Relaxed point defects in HfSnO3 (R-3)

Each is one defect in a periodic cell, named by the atoms that it adds and removes. Nearby atoms may have rearranged, and its site needn't be the most stable one. Unless it was free, the lattice is the bulk crystal's, which may come from another functional.

O in place of one Hf atom (Hf11O37Sn12, charge -3, atomic moments summing to 0.8 μB), loosely relaxed in r2SCAN+rVV10:
60
Lattice="-2.6881 -7.7598 6.7957 -8.0642 1.552 6.7957 -8.0642 -1.552 -6.7957" pbc="T T T"
O -10.056 -1.488 -4.79
O -7.11 -2.771 -4.14
Hf -8.043 -4.285 -3.07
O -11.587 -1.504 -2.34
O -9.113 -3.286 -1.799
O -6.274 -1.58 -1.684
Sn -10.99 -3.156 -1.109
Sn -5.294 -3.136 -0.878
Sn -10.967 -5.872 1.14
Sn -13.868 -1.847 1.091
Sn -2.613 -1.659 1.147
Sn -8.236 -1.424 1.279
O -9.986 -7.496 1.69
O -6.99 -5.805 1.92
O -4.56 -1.519 2.247
O -12.665 -6.101 2.324
O -4.293 -4.553 2.319
O -9.856 -4.428 2.26
O -12.594 -3.185 2.395
O -7.254 -2.999 2.382
O -7.127 0.118 2.362
O -1.655 -3.028 2.53
O -10.057 -1.335 2.458
O -15.239 -4.46 2.612
O -12.82 0.498 2.731
Hf -8.041 -4.89 3.219
Hf -5.401 -3.115 3.243
Hf -9.32 -8.5 3.345
Hf -13.126 -7.886 3.322
Hf -5.268 0.105 3.323
Hf -10.814 -2.959 3.421
Hf -2.547 -4.571 3.524
Hf -13.482 -4.649 3.622
Hf -11.088 0.292 3.619
O -11.327 -7.801 4.225
O -8.953 -6.442 4.157
O -6.347 -4.58 4.408
O -11.602 -4.553 4.53
O -8.988 -3.158 4.547
O -3.731 -3.169 4.513
O -6.096 -1.518 4.471
O -14.105 -6.328 4.582
O -3.386 -6.131 4.62
O -11.638 -1.471 4.594
O -8.927 0.044 4.595
O -16.989 -4.567 4.654
O -14.339 -3.135 4.737
O -5.902 -7.663 5.013
Sn -7.962 -1.58 5.224
Sn -10.61 -6.255 5.48
Sn -16.015 -6.242 5.659
Sn -5.214 -5.912 5.708
O -7.484 -1.386 7.086
Sn -13.209 -4.603 7.922
Sn -7.975 -4.426 8.176
O -7.082 -6.121 9.169
O -9.889 -4.613 9.2
O -12.555 -6.192 9.284
Hf -10.766 -6.177 10.291
O -8.952 -6.281 11.333

O in place of one Hf atom (Hf11O37Sn12, charge -5, atomic moments summing to 0.8 μB), loosely relaxed in r2SCAN+rVV10:
60
Lattice="-2.6881 -7.7598 6.7957 -8.0642 1.552 6.7957 -8.0642 -1.552 -6.7957" pbc="T T T"
O -10.07 -1.52 -4.809
O -7.033 -2.708 -4.064
Hf -8.025 -4.277 -3.191
O -11.595 -1.461 -2.382
O -9.094 -3.31 -1.907
O -6.247 -1.588 -1.578
Sn -10.931 -3.078 -1.08
Sn -5.294 -3.222 -0.913
Sn -10.897 -5.982 0.992
Sn -2.694 -1.668 1.137
Sn -13.643 -1.605 1.154
Sn -8.224 -1.416 1.305
O -9.977 -7.575 1.778
O -6.997 -5.799 1.897
O -9.858 -4.477 2.189
O -4.605 -1.513 2.244
O -12.665 -6.143 2.259
O -4.318 -4.519 2.342
O -12.584 -3.185 2.342
O -7.245 -3 2.354
O -7.146 0.149 2.369
O -1.674 -3.051 2.461
O -10.026 -1.353 2.483
O -15.284 -4.523 2.554
O -12.788 0.503 2.821
Hf -8.094 -4.89 3.216
Hf -13.125 -7.882 3.282
Hf -5.443 -3.092 3.312
Hf -9.294 -8.491 3.429
Hf -10.766 -3.024 3.389
Hf -5.291 0.099 3.356
Hf -13.489 -4.673 3.485
Hf -2.577 -4.546 3.552
Hf -11.034 0.257 3.682
O -8.956 -6.45 4.201
O -11.36 -7.803 4.267
O -6.368 -4.595 4.392
O -9.048 -3.387 4.442
O -14.105 -6.324 4.533
O -11.657 -4.593 4.479
O -3.724 -3.118 4.52
O -6.133 -1.489 4.49
O -3.426 -6.111 4.631
O -16.984 -4.564 4.609
O -14.347 -3.172 4.647
O -11.618 -1.532 4.587
O -8.931 0.091 4.636
O -5.935 -7.709 5.059
Sn -10.653 -6.217 5.476
Sn -8.009 -1.603 5.466
Sn -15.984 -6.195 5.621
Sn -5.29 -5.931 5.752
O -7.199 -1.057 7.196
Sn -13.212 -4.583 7.954
Sn -8.052 -4.48 8.156
O -7.115 -6.141 9.131
O -9.941 -4.598 9.203
O -12.569 -6.196 9.311
Hf -10.785 -6.172 10.338
O -8.945 -6.236 11.333

Hf in place of one O atom (Hf13O35Sn12, charge +2), loosely relaxed in r2SCAN+rVV10:
60
Lattice="-2.6881 -7.7598 6.7957 -8.0642 1.552 6.7957 -8.0642 -1.552 -6.7957" pbc="T T T"
O -9.858 -1.546 -4.543
Hf -8.115 -1.678 -3.621
O -8.82 -3.084 -2.305
O -11.622 -1.544 -2.259
Sn -5.159 -3.237 -1.218
Sn -10.663 -3.117 -1.158
Sn -10.818 -6.285 1.099
Sn -13.486 -1.676 1.063
Sn -2.784 -1.736 1.227
Sn -7.911 -1.486 1.259
O -12.537 -3.278 2.118
O -9.823 -7.923 2.178
O -7.222 -6.22 2.177
O -9.797 -4.723 2.194
O -9.805 -1.562 2.155
O -12.51 -0.093 2.221
O -12.573 -6.292 2.324
O -7.174 -3.133 2.327
O -15.22 -1.643 2.331
O -15.222 -4.656 2.36
O -4.441 -4.642 2.432
O -1.767 -3.188 2.442
O -4.591 -1.609 2.38
O -7.084 0.063 2.385
Hf -7.987 -7.83 3.089
Hf -10.758 -3.143 3.087
Hf -8.071 -4.691 3.324
Hf -10.699 -0.048 3.33
Hf -13.467 -7.799 3.39
Hf -13.415 -4.713 3.39
Hf -16.099 -3.186 3.507
Hf -5.379 -3.146 3.507
Hf -5.367 -0.056 3.538
Hf -2.687 -4.677 3.552
O -6.341 -7.881 4.331
O -11.494 -1.646 4.305
O -8.85 -6.359 4.416
O -11.685 -4.446 4.387
O -11.62 -7.911 4.505
O -14.233 -6.258 4.497
O -6.378 -4.685 4.473
O -9.12 -3.314 4.47
O -14.308 -3.237 4.516
O -9.009 -0.019 4.491
O -3.544 -6.261 4.596
O -17.038 -4.621 4.625
O -3.644 -3.169 4.602
O -6.254 -1.608 4.571
Hf -10.132 -7.292 5.509
Sn -5.471 -6.329 5.582
Sn -8.165 -1.649 5.616
Sn -16.044 -6.251 5.675
Sn -10.776 -4.292 6.288
Sn -13.306 -4.647 8.012
Sn -8.076 -4.703 8.095
O -12.436 -6.274 9.109
O -7.154 -6.32 9.178
O -9.901 -4.663 9.243
Hf -10.729 -6.221 10.309
O -8.968 -6.298 11.392

Hf in place of one O atom (Hf13O35Sn12, charge +4), loosely relaxed in r2SCAN+rVV10:
60
Lattice="-2.6881 -7.7598 6.7957 -8.0642 1.552 6.7957 -8.0642 -1.552 -6.7957" pbc="T T T"
O -9.932 -1.567 -4.762
Hf -8.082 -1.702 -4.089
O -8.602 -2.971 -2.525
O -11.521 -1.491 -2.3
Sn -5.487 -2.98 -1.579
Sn -10.456 -3.032 -1.247
Sn -13.226 -1.688 0.948
Sn -10.706 -6.044 1.079
Sn -2.997 -1.795 1.194
Sn -7.89 -1.533 1.45
O -9.746 -7.874 1.95
O -15.162 -1.712 2.009
O -12.359 -3.269 2.121
O -12.535 -6.269 2.204
O -7.18 -6.09 2.247
O -12.439 -0.054 2.157
O -15.22 -4.752 2.305
O -9.786 -1.572 2.333
O -1.805 -3.142 2.396
O -9.791 -4.727 2.487
O -4.44 -4.493 2.487
O -4.68 -1.558 2.485
O -7.103 0.088 2.516
O -7.178 -3.164 2.553
Hf -7.952 -7.782 2.946
Hf -13.396 -7.832 3.245
Hf -13.382 -4.662 3.165
Hf -16.09 -3.164 3.303
Hf -10.703 -3.118 3.407
Hf -10.699 -0.008 3.397
Hf -8.074 -4.689 3.614
Hf -2.68 -4.619 3.592
Hf -5.355 0.02 3.645
Hf -5.394 -3.074 3.705
O -11.46 -8.057 4.259
O -14.288 -3.146 4.312
O -6.425 -7.895 4.352
O -11.634 -1.561 4.411
O -8.862 -6.632 4.542
O -11.812 -4.428 4.52
O -13.818 -6.238 4.616
O -16.973 -4.538 4.56
O -9.038 -3.22 4.615
O -9.05 0.08 4.592
O -3.534 -6.173 4.653
O -6.321 -4.68 4.652
O -3.567 -3.081 4.653
O -6.227 -1.511 4.736
Hf -9.913 -8.024 5.385
Sn -5.454 -6.388 5.668
Sn -16.039 -6.129 5.657
Sn -8.171 -1.55 5.75
Sn -12.091 -5.869 5.914
Sn -8.206 -4.763 8.033
Sn -13.321 -4.463 8.216
O -12.498 -6.172 9.2
O -9.974 -4.621 9.235
O -7.17 -6.222 9.268
Hf -10.744 -6.156 10.373
O -8.965 -6.179 11.463

Hf in place of one O atom (Hf13O35Sn12, charge +6), loosely relaxed in r2SCAN+rVV10:
60
Lattice="-2.6881 -7.7598 6.7957 -8.0642 1.552 6.7957 -8.0642 -1.552 -6.7957" pbc="T T T"
O -9.966 -1.55 -4.807
Hf -8.177 -1.732 -4.092
O -8.684 -3.035 -2.604
O -11.512 -1.48 -2.309
Sn -5.486 -2.874 -2.086
Sn -10.448 -3.044 -1.258
Sn -13.229 -1.627 0.954
Sn -10.651 -6.116 1.103
Sn -3.029 -1.833 1.153
Sn -7.925 -1.503 1.47
O -15.145 -1.697 2.037
O -9.699 -7.934 2.126
O -12.367 -3.224 2.115
O -12.493 -6.286 2.221
O -7.1 -6.101 2.188
O -15.223 -4.776 2.225
O -1.808 -3.2 2.326
O -4.437 -4.504 2.439
O -9.809 -1.544 2.369
O -9.767 -4.736 2.47
O -7.157 -3.132 2.504
O -4.671 -1.555 2.472
O -12.603 -0.213 2.502
O -7.103 0.098 2.523
Hf -7.88 -7.702 3.003
Hf -13.387 -4.666 3.062
Hf -13.434 -7.829 3.231
Hf -16.117 -3.204 3.246
Hf -10.69 -3.142 3.39
Hf -10.648 -0.032 3.544
Hf -8.029 -4.612 3.557
Hf -2.672 -4.636 3.577
Hf -5.349 0.007 3.644
Hf -5.359 -3.059 3.697
O -11.405 -8.123 4.29
O -14.288 -3.162 4.277
O -6.386 -7.858 4.402
O -8.849 -6.626 4.527
O -16.96 -4.575 4.514
O -11.846 -4.415 4.47
O -13.86 -6.206 4.609
O -3.542 -6.172 4.644
O -6.309 -4.668 4.614
O -9.017 -3.224 4.591
O -3.549 -3.097 4.629
O -11.547 -1.621 4.552
O -6.202 -1.523 4.736
O -9.003 0.066 4.672
Hf -10.09 -7.674 5.55
Sn -5.43 -6.321 5.713
Sn -16.045 -6.122 5.661
Sn -8.12 -1.599 5.793
Sn -12.266 -5.715 5.913
Sn -8.261 -4.802 8.016
Sn -13.224 -4.552 8.298
O -12.505 -6.25 9.231
O -10.017 -4.66 9.218
O -7.175 -6.216 9.259
Hf -10.712 -6.165 10.43
O -8.942 -6.181 11.474

Hf in place of one O atom (Hf13O35Sn12, charge -2), loosely relaxed in r2SCAN+rVV10:
60
Lattice="-2.6881 -7.7598 6.7957 -8.0642 1.552 6.7957 -8.0642 -1.552 -6.7957" pbc="T T T"
O -9.738 -1.586 -4.456
Hf -8.012 -1.815 -3.425
O -8.922 -3.343 -2.397
O -11.55 -1.605 -2.192
Sn -10.674 -3.318 -1.2
Sn -5.728 -1.957 -0.998
Sn -5.971 -4.766 -0.006
Sn -2.773 -1.598 1.118
Sn -13.32 -1.704 1.236
Sn -8.101 -1.418 1.221
Sn -10.651 -6.294 1.309
O -7.617 -6.215 2.127
O -4.426 -4.306 2.107
O -15.127 -4.789 2.198
O -7.238 -3.077 2.318
O -9.94 -1.711 2.278
O -12.465 -0.105 2.34
O -9.795 -8.029 2.355
O -12.486 -6.337 2.408
O -12.519 -3.197 2.438
O -15.13 -1.736 2.394
O -4.477 -1.514 2.392
O -6.936 0.046 2.365
O -9.938 -4.69 2.467
Hf -7.923 -7.776 3.215
Hf -2.795 -4.672 3.179
Hf -8.099 -4.718 3.347
Hf -16.121 -3.358 3.31
Hf -5.411 -3.098 3.341
Hf -10.616 -0.093 3.342
Hf -13.307 -7.878 3.485
Hf -13.369 -4.772 3.475
Hf -10.772 -3.122 3.644
Hf -5.279 -0.028 3.557
O -6.105 -7.705 4.177
O -3.545 -6.226 4.326
O -17.151 -4.794 4.318
O -6.275 -4.676 4.351
O -3.631 -3.26 4.455
O -8.848 0.046 4.506
O -11.54 -8.044 4.584
O -14.173 -6.375 4.574
O -8.762 -6.343 4.557
O -14.612 -3.652 4.587
O -8.922 -3.254 4.58
O -6.167 -1.577 4.575
O -11.133 -1.48 4.646
O -11.824 -4.476 4.669
Sn -5.34 -6.245 5.448
Sn -16.064 -6.14 5.603
Sn -8.081 -1.609 5.627
Hf -9.999 -7.484 5.694
Sn -11.713 -5.362 7.076
Sn -7.938 -4.865 7.961
O -12.187 -6.589 8.932
O -10.012 -4.73 8.865
O -9.795 -1.691 8.955
O -7.002 -6.342 9.19
Hf -10.658 -6.255 10.207
O -8.897 -6.224 11.32

Hf in place of one O atom (Hf13O35Sn12, charge -4), loosely relaxed in r2SCAN+rVV10:
60
Lattice="-2.6881 -7.7598 6.7957 -8.0642 1.552 6.7957 -8.0642 -1.552 -6.7957" pbc="T T T"
O -9.754 -1.592 -4.604
Hf -8.065 -1.738 -3.509
O -8.877 -3.269 -2.45
O -11.5 -1.583 -2.223
Sn -10.59 -3.268 -1.222
Sn -5.846 -1.863 -0.972
Sn -6.124 -4.734 -0.134
Sn -2.857 -1.672 1.114
Sn -10.588 -6.261 1.244
Sn -13.264 -1.656 1.251
Sn -8.109 -1.286 1.297
O -14.918 -4.402 2.056
O -7.515 -6.244 2.171
O -4.355 -4.337 2.176
O -9.76 -7.981 2.285
O -12.458 -6.335 2.276
O -9.871 -4.672 2.422
O -12.384 -3.137 2.407
O -7.185 -3.062 2.372
O -9.87 -1.683 2.408
O -15.078 -1.618 2.36
O -4.505 -1.549 2.444
O -12.434 -0.107 2.431
O -7.019 -0.065 2.607
Hf -2.71 -4.707 3.213
Hf -16.041 -3.306 3.222
Hf -13.398 -7.869 3.285
Hf -7.927 -7.773 3.261
Hf -13.378 -4.736 3.272
Hf -8.042 -4.7 3.312
Hf -5.348 -3.14 3.397
Hf -10.611 -0.099 3.51
Hf -10.722 -3.149 3.689
Hf -5.293 -0.056 3.667
O -6.161 -7.727 4.326
O -14.247 -6.336 4.329
O -17.036 -4.712 4.335
O -11.64 -8.037 4.442
O -3.524 -6.186 4.447
O -6.257 -4.718 4.383
O -8.838 -6.337 4.509
O -14.508 -3.594 4.532
O -3.554 -3.244 4.502
O -11.811 -4.56 4.582
O -8.879 -3.313 4.621
O -6.097 -1.658 4.708
O -8.887 0.067 4.717
O -11.125 -1.57 4.75
Sn -5.347 -6.225 5.555
Sn -15.984 -6.104 5.555
Hf -10.155 -7.375 5.675
Sn -8.037 -1.692 5.736
Sn -12.021 -5.413 6.711
Sn -8.499 -5.435 7.552
O -9.778 -1.676 8.966
O -12.21 -6.627 9.118
O -7.105 -6.527 9.126
O -9.936 -4.776 9.095
Hf -10.696 -6.255 10.325
O -8.877 -6.254 11.438

Hf in place of one O atom (Hf13O35Sn12, charge +3, atomic moments summing to 0.5 μB), loosely relaxed in r2SCAN+rVV10:
60
Lattice="-2.6881 -7.7598 6.7957 -8.0642 1.552 6.7957 -8.0642 -1.552 -6.7957" pbc="T T T"
O -9.896 -1.543 -4.559
Hf -8.16 -1.682 -3.68
O -8.803 -3.073 -2.323
O -11.622 -1.547 -2.244
Sn -5.234 -3.176 -1.319
Sn -10.645 -3.122 -1.155
Sn -13.483 -1.684 1.044
Sn -10.832 -6.277 1.103
Sn -2.821 -1.731 1.23
Sn -7.91 -1.498 1.289
O -12.535 -3.284 2.114
O -9.819 -7.926 2.195
O -7.196 -6.202 2.153
O -9.799 -4.737 2.22
O -9.797 -1.57 2.182
O -12.502 -0.11 2.211
O -12.571 -6.295 2.349
O -15.231 -1.639 2.299
O -15.217 -4.663 2.357
O -4.433 -4.611 2.412
O -1.775 -3.179 2.43
O -7.189 -3.138 2.36
O -4.615 -1.601 2.392
O -7.089 0.072 2.388
Hf -7.952 -7.803 3.013
Hf -10.766 -3.15 3.074
Hf -8.064 -4.693 3.344
Hf -10.698 -0.053 3.348
Hf -13.476 -7.789 3.43
Hf -13.416 -4.712 3.391
Hf -2.687 -4.676 3.545
Hf -16.111 -3.181 3.481
Hf -5.375 -3.146 3.526
Hf -5.373 -0.049 3.554
O -6.37 -7.904 4.332
O -11.508 -1.657 4.331
O -8.831 -6.423 4.42
O -11.692 -4.432 4.404
O -11.578 -7.928 4.503
O -14.229 -6.244 4.521
O -6.376 -4.694 4.483
O -9.142 -3.353 4.507
O -14.311 -3.208 4.492
O -9.012 -0.013 4.504
O -3.558 -6.25 4.588
O -17.037 -4.61 4.612
O -3.638 -3.165 4.603
O -6.264 -1.604 4.583
Hf -10.096 -7.345 5.533
Sn -5.475 -6.343 5.589
Sn -8.151 -1.63 5.63
Sn -16.061 -6.234 5.681
Sn -10.641 -4.329 6.209
Sn -13.266 -4.633 8.01
Sn -8.061 -4.714 8.122
O -12.451 -6.275 9.111
O -7.147 -6.313 9.204
O -9.908 -4.665 9.234
Hf -10.732 -6.212 10.315
O -8.978 -6.286 11.4

Hf in place of one O atom (Hf13O35Sn12, charge +1, atomic moments summing to 0.6 μB), loosely relaxed in r2SCAN+rVV10:
60
Lattice="-2.6881 -7.7598 6.7957 -8.0642 1.552 6.7957 -8.0642 -1.552 -6.7957" pbc="T T T"
O -9.852 -1.55 -4.512
Hf -8.126 -1.673 -3.55
O -8.843 -3.104 -2.27
O -11.632 -1.561 -2.254
Sn -5.134 -3.274 -1.155
Sn -10.71 -3.163 -1.159
Sn -10.815 -6.286 1.129
Sn -13.481 -1.67 1.112
Sn -2.744 -1.713 1.216
Sn -7.957 -1.495 1.234
O -9.854 -1.549 2.138
O -9.854 -7.921 2.233
O -7.339 -6.251 2.199
O -9.833 -4.71 2.206
O -12.536 -3.256 2.177
O -7.145 -3.161 2.231
O -4.565 -1.607 2.342
O -12.532 -0.078 2.256
O -12.577 -6.29 2.351
O -4.426 -4.664 2.378
O -15.185 -4.624 2.375
O -1.738 -3.179 2.427
O -15.208 -1.619 2.389
O -7.085 0.041 2.355
Hf -8.017 -7.822 3.158
Hf -10.742 -3.129 3.165
Hf -8.075 -4.698 3.293
Hf -10.705 -0.027 3.327
Hf -13.485 -7.8 3.406
Hf -13.388 -4.706 3.435
Hf -5.378 -3.169 3.418
Hf -2.683 -4.691 3.491
Hf -16.086 -3.192 3.528
Hf -5.368 -0.07 3.514
O -9.012 -3.201 4.343
O -6.34 -7.867 4.356
O -6.361 -4.691 4.425
O -11.652 -4.457 4.434
O -11.486 -1.619 4.352
O -11.65 -7.898 4.536
O -14.247 -6.259 4.513
O -8.871 -6.306 4.458
O -3.646 -3.19 4.546
O -6.237 -1.639 4.521
O -9.001 -0.005 4.47
O -3.52 -6.261 4.559
O -17.046 -4.633 4.609
O -14.308 -3.245 4.56
Hf -10.177 -7.222 5.54
Sn -5.446 -6.297 5.558
Sn -8.149 -1.664 5.584
Sn -16.074 -6.264 5.678
Sn -10.827 -4.366 6.465
Sn -13.317 -4.678 7.868
Sn -7.999 -4.67 8.038
O -12.444 -6.277 9.095
O -7.14 -6.343 9.171
O -9.859 -4.67 9.196
Hf -10.726 -6.224 10.257
O -8.974 -6.319 11.361

Hf in place of one O atom (Hf13O35Sn12, charge +5, atomic moments summing to 0.6 μB), loosely relaxed in r2SCAN+rVV10:
60
Lattice="-2.6881 -7.7598 6.7957 -8.0642 1.552 6.7957 -8.0642 -1.552 -6.7957" pbc="T T T"
O -9.969 -1.576 -4.802
Hf -8.144 -1.719 -4.129
O -8.594 -2.958 -2.546
O -11.517 -1.488 -2.312
Sn -5.468 -2.994 -1.615
Sn -10.457 -3.025 -1.249
Sn -13.225 -1.672 0.943
Sn -10.698 -6.063 1.078
Sn -3.024 -1.832 1.191
Sn -7.903 -1.512 1.46
O -9.733 -7.901 2.02
O -15.159 -1.711 2.014
O -12.359 -3.261 2.12
O -12.534 -6.272 2.198
O -7.12 -6.081 2.201
O -12.451 -0.069 2.205
O -15.222 -4.751 2.301
O -9.793 -1.57 2.346
O -1.801 -3.14 2.401
O -9.782 -4.738 2.475
O -4.429 -4.495 2.463
O -7.17 -3.152 2.532
O -4.687 -1.557 2.482
O -7.11 0.094 2.529
Hf -7.905 -7.735 2.918
Hf -13.38 -4.664 3.135
Hf -13.423 -7.832 3.222
Hf -16.091 -3.168 3.308
Hf -10.696 -3.135 3.395
Hf -10.689 -0.017 3.435
Hf -8.057 -4.657 3.586
Hf -2.671 -4.619 3.604
Hf -5.36 0.015 3.648
Hf -5.383 -3.07 3.705
O -11.451 -8.067 4.224
O -14.28 -3.155 4.329
O -6.436 -7.894 4.359
O -11.618 -1.584 4.44
O -8.865 -6.642 4.513
O -11.819 -4.431 4.512
O -13.815 -6.238 4.619
O -6.317 -4.685 4.63
O -16.967 -4.543 4.563
O -9.03 -3.228 4.603
O -9.047 0.077 4.623
O -3.543 -6.166 4.659
O -3.566 -3.079 4.652
O -6.223 -1.518 4.738
Hf -9.99 -7.912 5.424
Sn -5.458 -6.376 5.684
Sn -16.034 -6.127 5.67
Sn -8.163 -1.565 5.765
Sn -12.132 -5.836 5.918
Sn -8.233 -4.761 8.035
Sn -13.245 -4.506 8.225
O -12.495 -6.19 9.222
O -9.993 -4.628 9.245
O -7.186 -6.214 9.267
Hf -10.736 -6.159 10.41
O -8.956 -6.179 11.479

Hf in place of one O atom (Hf13O35Sn12, charge -1, atomic moments summing to 0.6 μB), loosely relaxed in r2SCAN+rVV10:
60
Lattice="-2.6881 -7.7598 6.7957 -8.0642 1.552 6.7957 -8.0642 -1.552 -6.7957" pbc="T T T"
O -9.754 -1.588 -4.497
Hf -8.028 -1.8 -3.504
O -8.89 -3.304 -2.398
O -11.554 -1.607 -2.214
Sn -10.663 -3.3 -1.207
Sn -5.644 -1.984 -0.938
Sn -5.912 -4.781 0.031
Sn -2.785 -1.632 1.121
Sn -13.309 -1.732 1.211
Sn -8.086 -1.423 1.246
Sn -10.68 -6.249 1.284
O -7.571 -6.173 2.093
O -4.423 -4.324 2.109
O -15.12 -4.784 2.221
O -9.801 -8.007 2.303
O -7.217 -3.084 2.309
O -9.886 -1.691 2.297
O -12.462 -0.096 2.304
O -12.486 -6.328 2.414
O -12.506 -3.206 2.443
O -15.117 -1.737 2.379
O -4.495 -1.519 2.388
O -6.984 0.02 2.392
O -9.929 -4.682 2.474
Hf -7.931 -7.749 3.119
Hf -2.785 -4.676 3.19
Hf -8.088 -4.683 3.338
Hf -16.107 -3.345 3.338
Hf -5.391 -3.106 3.366
Hf -10.641 -0.093 3.355
Hf -13.32 -7.875 3.474
Hf -13.365 -4.77 3.5
Hf -5.292 -0.033 3.546
Hf -10.777 -3.123 3.653
O -6.17 -7.731 4.195
O -3.569 -6.226 4.339
O -17.145 -4.802 4.314
O -6.282 -4.681 4.36
O -8.755 -6.367 4.53
O -3.618 -3.257 4.457
O -8.887 0.056 4.53
O -11.527 -8.059 4.565
O -14.164 -6.385 4.582
O -14.604 -3.65 4.625
O -8.923 -3.247 4.58
O -6.171 -1.581 4.577
O -11.217 -1.478 4.63
O -11.806 -4.478 4.686
Sn -5.373 -6.26 5.464
Hf -9.983 -7.465 5.615
Sn -16.058 -6.14 5.6
Sn -8.072 -1.604 5.643
Sn -11.685 -5.444 7.15
Sn -7.941 -4.841 7.973
O -10.062 -4.747 8.847
O -12.214 -6.581 8.945
O -9.784 -1.692 8.975
O -7.017 -6.335 9.191
Hf -10.675 -6.253 10.246
O -8.905 -6.219 11.316

Hf in place of one O atom (Hf13O35Sn12, charge -3, atomic moments summing to 0.6 μB), loosely relaxed in r2SCAN+rVV10:
60
Lattice="-2.6881 -7.7598 6.7957 -8.0642 1.552 6.7957 -8.0642 -1.552 -6.7957" pbc="T T T"
O -9.742 -1.574 -4.536
Hf -8.048 -1.75 -3.45
O -8.889 -3.291 -2.422
O -11.525 -1.587 -2.214
Sn -10.625 -3.301 -1.226
Sn -5.78 -1.877 -0.968
Sn -6.191 -4.701 -0.109
Sn -2.819 -1.614 1.111
Sn -10.612 -6.261 1.29
Sn -13.276 -1.693 1.269
Sn -8.122 -1.366 1.282
O -14.919 -4.455 2.097
O -4.375 -4.327 2.109
O -7.54 -6.227 2.15
O -9.771 -7.984 2.333
O -7.203 -3.065 2.348
O -12.46 -6.322 2.352
O -9.882 -1.712 2.409
O -15.086 -1.626 2.391
O -4.492 -1.529 2.416
O -12.44 -0.111 2.409
O -9.899 -4.674 2.471
O -12.41 -3.137 2.481
O -6.985 -0.015 2.482
Hf -2.726 -4.701 3.146
Hf -7.914 -7.769 3.237
Hf -16.057 -3.319 3.215
Hf -8.054 -4.699 3.325
Hf -13.365 -7.86 3.366
Hf -13.385 -4.735 3.354
Hf -5.35 -3.134 3.353
Hf -10.615 -0.112 3.47
Hf -5.293 -0.056 3.631
Hf -10.735 -3.152 3.738
O -6.132 -7.718 4.278
O -17.068 -4.763 4.264
O -14.221 -6.346 4.434
O -3.522 -6.193 4.371
O -6.248 -4.703 4.359
O -11.605 -8.014 4.52
O -8.795 -6.332 4.521
O -3.567 -3.263 4.45
O -14.568 -3.607 4.574
O -8.874 -3.306 4.643
O -6.124 -1.637 4.64
O -8.859 0.059 4.635
O -11.826 -4.533 4.684
O -11.114 -1.535 4.763
Sn -5.313 -6.223 5.498
Sn -16.039 -6.112 5.546
Hf -10.063 -7.385 5.689
Sn -8.036 -1.653 5.707
Sn -12.024 -5.435 6.855
Sn -8.361 -5.45 7.634
O -9.78 -1.662 8.936
O -12.221 -6.635 9.043
O -9.998 -4.786 8.95
O -7.07 -6.462 9.136
Hf -10.696 -6.26 10.259
O -8.894 -6.242 11.373

Hf in place of one Sn atom (Hf13O36Sn11, charge +2), loosely relaxed in r2SCAN+rVV10:
60
Lattice="-2.6881 -7.7598 6.7957 -8.0642 1.552 6.7957 -8.0642 -1.552 -6.7957" pbc="T T T"
O -9.826 -1.494 -4.423
Hf -8.075 -1.562 -3.322
O -11.721 -1.493 -2.28
O -8.902 -3.104 -2.219
O -6.3 -1.501 -2.245
Sn -10.757 -3.096 -1.135
Sn -5.33 -3.098 -1.134
Sn -10.786 -6.238 1.223
Sn -13.521 -1.569 1.214
Sn -2.625 -1.537 1.231
O -7.096 -3.236 2.165
O -10.008 -1.556 2.177
O -7.09 0.12 2.168
O -7.232 -6.249 2.301
O -9.841 -4.628 2.331
O -4.41 -4.638 2.31
O -12.563 -3.162 2.324
O -4.49 -1.546 2.318
O -12.562 0.032 2.314
O -9.849 -7.819 2.369
O -12.616 -6.193 2.367
O -15.201 -4.581 2.366
O -1.75 -3.149 2.372
O -15.325 -1.551 2.357
Hf -8.068 -1.556 2.644
Hf -8.047 -4.74 3.345
Hf -5.309 -3.159 3.321
Hf -10.841 -3.137 3.35
Hf -5.307 0.062 3.343
Hf -8.108 -7.784 3.444
Hf -10.835 0.019 3.353
Hf -13.41 -7.743 3.453
Hf -13.474 -4.669 3.483
Hf -2.649 -4.634 3.468
Hf -16.12 -3.093 3.487
O -8.852 -2.922 4.21
O -6.477 -1.554 4.197
O -8.854 -0.183 4.205
O -6.289 -7.83 4.489
O -8.868 -6.179 4.523
O -3.509 -6.247 4.499
O -11.655 -4.577 4.527
O -6.313 -4.567 4.463
O -3.66 -3.161 4.515
O -11.531 -1.555 4.492
O -11.685 -7.815 4.562
O -14.281 -6.218 4.555
O -17.05 -4.616 4.555
O -14.353 -3.141 4.552
Sn -16.148 -6.266 5.646
Sn -5.393 -6.181 5.601
Sn -10.747 -6.216 5.656
Sn -8.049 -1.552 5.726
Sn -13.438 -4.671 7.963
Sn -8.024 -4.589 8.006
O -12.523 -6.26 9.101
O -7.115 -6.216 9.101
O -9.895 -4.616 9.098
Hf -10.733 -6.128 10.125
O -9.018 -6.303 11.267
